Relaxed crystal structures

MgTiPt2 (P4/mmm), relaxed in r2SCAN:
{"group": "P4/mmm", "cell": {"a": 2.896, "c": 7.371}, "sites": [["Mg", "1a", 0, 0, 0], ["Ti", "1b", 0, 0, 0.5], ["Pt", "2h", 0.5, 0.5, 0.2545]]}

MgTiPt2 (Fm-3m), relaxed in r2SCAN:
{"group": "Fm-3m", "cell": {"a": 6.3}, "sites": [["Mg", "4a", 0, 0, 0], ["Ti", "4b", 0.5, 0.5, 0.5], ["Pt", "8c", 0.25, 0.25, 0.25]]}

Ti5Rh6Ge (P2/m), relaxed in r2SCAN:
{"group": "P2/m", "cell": {"a": 4.455, "b": 5.878, "c": 6.786, "beta": 101.57}, "sites": [["Ti", "1a", 0, 0, 0], ["Ti", "2m", 0.3612, 0, 0.6494], ["Ti", "2n", 0.366, 0.5, 0.6537], ["Rh", "2j", 0.5, 0.2486, 0], ["Rh", "4o", 0.1173, 0.2511, 0.3144], ["Ge", "1b", 0, 0.5, 0]]}

Ti5Rh6Ge (P2/m), relaxed in revTPSS:
{"group": "P2/m", "cell": {"a": 4.442, "b": 5.805, "c": 6.795, "beta": 101.49}, "sites": [["Ti", "1a", 0, 0, 0], ["Ti", "2m", 0.3528, 0, 0.6552], ["Ti", "2n", 0.3526, 0.5, 0.6601], ["Rh", "2j", 0.5, 0.2494, 0], ["Rh", "4o", 0.1316, 0.2514, 0.3184], ["Ge", "1b", 0, 0.5, 0]]}

Ti2Co3Sn (P-3m1), relaxed in r2SCAN:
{"group": "P-3m1", "cell": {"a": 4.257, "c": 10.508}, "sites": [["Ti", "1a", 0, 0, 0], ["Ti", "1b", 0, 0, 0.5], ["Ti", "2d", "1/3", "2/3", 0.1681], ["Co", "2c", 0, 0, 0.2395], ["Co", "2d", "1/3", "2/3", 0.4184], ["Co", "2d", "1/3", "2/3", 0.9246], ["Sn", "2d", "1/3", "2/3", 0.6683]]}

Ti8NiZn3 (P4/mmm), relaxed in r2SCAN:
{"group": "P4/mmm", "cell": {"a": 2.997, "c": 20.922}, "sites": [["Ti", "2g", 0, 0, 0.1607], ["Ti", "2g", 0, 0, 0.328], ["Ti", "2h", 0.5, 0.5, 0.0732], ["Ti", "2h", 0.5, 0.5, 0.4164], ["Ni", "1a", 0, 0, 0], ["Zn", "1b", 0, 0, 0.5], ["Zn", "2h", 0.5, 0.5, 0.2442]]}
